Relaxed structures: P2/c MgWO4(010) on P63/mmc BaNiO3(11-20)

2 cells of MgWO4(010) on 1 of BaNiO3(11-20), with [100] along [0001]; the film is strained by +2.3% and −0.9% in the plane and −0.4% along its normal. The learned potential PET-MAD placed the film on the substrate, for up to three pairs of terminations. DFT then relaxed up to 6 Å on each side of the interface, with the rest of the substrate held and the rest of the film rigid, and the same atoms of each slab alone.

The strained slab of P2/c MgWO4(010) alone (16 Mg, 64 O and 16 W atoms), relaxed in r2SCAN+rVV10:
96
Lattice="4.7635 0 0 0 9.7264 0 0 0 34.56" pbc="T T F"
O 1.281 1.572 6.67
O 3.561 3.312 6.67
O 1.281 6.435 6.671
O 3.56 8.175 6.67
Mg 0.039 0.01 7.214
Mg 0.039 4.873 7.214
W 2.421 2.442 7.722
W 2.421 7.305 7.722
O 3.462 0.946 8.242
O 1.379 3.937 8.242
O 3.462 5.809 8.242
O 1.38 8.801 8.242
O 1.392 1.524 9.417
O 3.45 3.36 9.417
O 1.392 6.387 9.417
O 3.45 8.223 9.417
W 2.422 0.011 9.89
W 2.422 4.874 9.89
Mg 0.039 2.442 10.657
Mg 0.039 7.306 10.657
O 3.639 0.744 10.978
O 1.205 4.14 10.978
O 3.639 5.607 10.978
O 1.205 9.004 10.978
O 1.195 1.728 12.323
O 3.65 3.156 12.325
O 1.195 6.591 12.323
O 3.65 8.02 12.325
Mg 0.04 0.011 12.631
Mg 0.04 4.874 12.631
W 2.421 2.442 13.419
W 2.421 7.305 13.419
O 3.45 0.917 13.871
O 1.394 3.968 13.873
O 3.45 5.78 13.871
O 1.394 8.831 13.873
O 1.394 1.536 15.059
O 3.449 3.347 15.064
O 1.394 6.399 15.059
O 3.449 8.21 15.064
W 2.422 0.01 15.514
W 2.422 4.873 15.514
Mg 0.04 2.442 16.303
Mg 0.04 7.305 16.303
O 3.65 0.725 16.609
O 1.194 4.16 16.61
O 3.65 5.589 16.609
O 1.194 9.023 16.61
O 1.195 1.728 17.949
O 1.195 6.591 17.949
O 3.65 3.156 17.951
O 3.65 8.02 17.951
Mg 0.04 0.011 18.257
Mg 0.04 4.874 18.257
W 2.421 2.442 19.045
W 2.421 7.305 19.045
O 3.45 0.917 19.497
O 1.394 3.968 19.499
O 3.45 5.78 19.497
O 1.394 8.831 19.499
O 1.394 1.536 20.685
O 3.449 3.347 20.69
O 1.394 6.399 20.685
O 3.449 8.21 20.69
W 2.422 0.01 21.14
W 2.422 4.873 21.14
Mg 0.04 2.442 21.929
Mg 0.04 7.305 21.929
O 3.65 0.725 22.235
O 1.194 4.16 22.236
O 3.65 5.589 22.235
O 1.194 9.023 22.236
O 1.206 1.706 23.567
O 3.64 3.178 23.569
O 1.206 6.569 23.567
O 3.64 8.041 23.569
Mg 0.04 0.011 23.9
Mg 0.04 4.874 23.9
W 2.422 2.441 24.653
W 2.422 7.304 24.653
O 3.454 0.939 25.135
O 1.389 3.946 25.138
O 3.454 5.802 25.135
O 1.389 8.809 25.138
O 1.38 1.498 26.305
O 3.455 3.382 26.311
O 1.38 6.362 26.305
O 3.455 8.245 26.311
W 2.412 0.006 26.839
W 2.412 4.869 26.839
Mg 0.034 2.436 27.317
Mg 0.034 7.299 27.317
O 3.552 0.89 27.881
O 1.272 3.989 27.884
O 3.552 5.753 27.881
O 1.272 8.852 27.884
